Relaxed structures: GeIn4STe6

In GeIn4STe6, every In atom was replaced by Ga or Sb. Each began in the structure of GeIn4STe6, and the atoms and the lattice relaxed within its symmetry.

GeGa4STe6 (P-3m1), unstable to distortion according to a learned potential, relaxed in rev-vdW-DF2 (VASP):
{"group": "P-3m1", "cell": {"a": 4.024, "c": 22.218}, "sites": [["Ga", "2d", "1/3", "2/3", 0.1674], ["Ga", "2d", "1/3", "2/3", 0.4287], ["Ge", "1a", 0, 0, 0], ["S", "1b", 0, 0, 0.5], ["Te", "2c", 0, 0, 0.2308], ["Te", "2d", "1/3", "2/3", 0.6357], ["Te", "2d", "1/3", "2/3", 0.9217]]}

GeSb4STe6 (P-3m1), relaxed in rev-vdW-DF2 (VASP):
{"group": "P-3m1", "cell": {"a": 4.244, "c": 23.429}, "sites": [["Ge", "1a", 0, 0, 0], ["S", "1b", 0, 0, 0.5], ["Sb", "2d", "1/3", "2/3", 0.1598], ["Sb", "2d", "1/3", "2/3", 0.4306], ["Te", "2c", 0, 0, 0.2342], ["Te", "2d", "1/3", "2/3", 0.6439], ["Te", "2d", "1/3", "2/3", 0.9271]]}

GeGa4STe6 (P-3m1), held on the lattice of GeIn4STe6, relaxed in r2SCAN+rVV10 (VASP):
{"group": "P-3m1", "cell": {"a": 4.186, "c": 23.306}, "sites": [["Ga", "2d", "1/3", "2/3", 0.1565], ["Ga", "2d", "1/3", "2/3", 0.4295], ["Ge", "1a", 0, 0, 0], ["S", "1b", 0, 0, 0.5], ["Te", "2c", 0, 0, 0.2125], ["Te", "2d", "1/3", "2/3", 0.626], ["Te", "2d", "1/3", "2/3", 0.9287]]}

GeGa4STe6 (P-3m1), held on the lattice of GeIn4STe6, relaxed in rev-vdW-DF2 (VASP):
{"group": "P-3m1", "cell": {"a": 4.223, "c": 22.775}, "sites": [["Ga", "2d", "1/3", "2/3", 0.1619], ["Ga", "2d", "1/3", "2/3", 0.4287], ["Ge", "1a", 0, 0, 0], ["S", "1b", 0, 0, 0.5], ["Te", "2c", 0, 0, 0.2205], ["Te", "2d", "1/3", "2/3", 0.63], ["Te", "2d", "1/3", "2/3", 0.9261]]}
